Relaxed point defects in CuTi6N4 (R-3m)

Each is one defect in a periodic cell, named by the atoms that it adds and removes. Nearby atoms may have rearranged, and its site needn't be the most stable one. Unless it was free, the lattice is the bulk crystal's, which may come from another functional.

One N vacancy (Cu9N35Ti54, net moment 10.4 μB), relaxed in r2SCAN:
98
Lattice="-2.9899 3.4525 16.1162 -7.4748 -4.3156 16.1162 -1.495 -0.8631 32.2323" pbc="T T T"
Ti -1.38 -0.797 4.491
Ti -3.145 -1.816 9.314
Ti -1.653 0.772 9.292
N -4.63 -2.673 10.427
N -3.14 -0.085 10.444
Ti -1.661 -0.959 11.686
N -3.121 -1.802 12.946
N -1.656 0.774 12.904
Ti -4.635 -2.676 13.985
Ti -3.104 -0.067 14.17
Cu -3.418 -1.974 16.135
Cu -5.969 -1.745 16.117
Cu -7.078 -4.086 16.15
Ti -1.384 -0.799 18.046
Ti -2.848 1.711 17.977
Ti -5.825 -3.363 18.227
Ti -4.339 -0.787 18.226
N -2.833 -1.635 19.329
N -4.311 0.968 19.324
N -5.832 -1.643 19.356
Ti -2.823 0.112 20.523
Ti -7.331 -2.456 20.61
Ti -4.343 -2.507 20.571
Ti -5.817 0.085 20.573
N -5.833 -3.367 21.804
N -4.324 -0.773 21.817
N -1.348 -0.779 21.789
N -2.834 1.813 21.775
Ti -7.329 -4.232 22.897
Ti -5.829 -1.641 22.936
Ti -2.835 -1.637 22.91
Ti -4.323 0.953 22.95
Ti -6.132 -3.54 25.406
Ti -7.628 -0.955 25.41
Ti -4.638 -0.953 25.424
Ti -1.653 -0.954 25.411
Ti -3.147 1.635 25.408
N -7.632 -4.406 26.529
N -9.13 -1.816 26.537
N -6.121 -1.808 26.546
N -3.139 -1.812 26.559
N -4.634 0.776 26.56
Ti -7.628 -2.673 27.763
Ti -4.626 -2.671 27.794
Ti -6.119 -0.082 27.796
Ti -3.154 -0.095 27.814
N -6.128 -3.538 28.995
N -7.631 -0.952 29
N -1.655 -0.955 29.034
N -3.147 1.631 29.02
N -4.62 -0.941 29.065
Ti -7.608 -4.393 30.088
Ti -9.108 -1.807 30.135
Ti -6.14 -1.812 30.11
Ti -3.113 -1.797 30.289
Ti -4.6 0.798 30.287
Cu -5.921 -3.419 32.239
Cu -8.458 -3.235 32.198
Cu -7.486 -0.844 32.234
Cu -4.923 -1.091 32.258
Ti -2.932 0.13 34.093
Ti -5.841 0.089 34.342
Ti -7.334 -2.484 34.371
Ti -4.322 -2.495 34.363
N -8.843 -3.377 35.398
N -4.307 -0.765 35.44
N -5.825 -3.363 35.456
N -7.329 -0.776 35.472
Ti -4.304 0.951 36.639
Ti -7.345 -4.24 36.656
Ti -8.782 -1.669 36.726
Ti -5.824 -1.628 36.689
N -7.333 -2.502 37.921
N -4.316 -2.492 37.927
N -5.821 0.095 37.934
N -2.837 0.092 37.891
Ti -5.828 -3.365 39.049
Ti -8.819 -3.373 39.054
Ti -7.326 -0.775 39.052
Ti -4.326 -0.768 39.066
Ti -7.631 -2.676 41.526
Ti -6.134 -0.088 41.54
N -9.128 -3.547 42.653
N -7.616 -0.945 42.662
Ti -7.63 -4.405 43.889
Ti -9.119 -1.817 43.88
Ti -6.121 -1.806 43.912
Ti -4.649 0.769 43.93
N -7.629 -2.68 45.116
N -6.115 -0.078 45.181
Ti -7.629 -0.958 46.226
Ti -9.109 -3.532 46.252
Cu -10.021 -2.255 48.315
Cu -6.396 -0.266 48.374
Ti -8.808 -1.657 50.487
N -10.336 -2.518 51.515
N -8.823 -1.647 54.037
Ti -10.321 -2.499 55.17
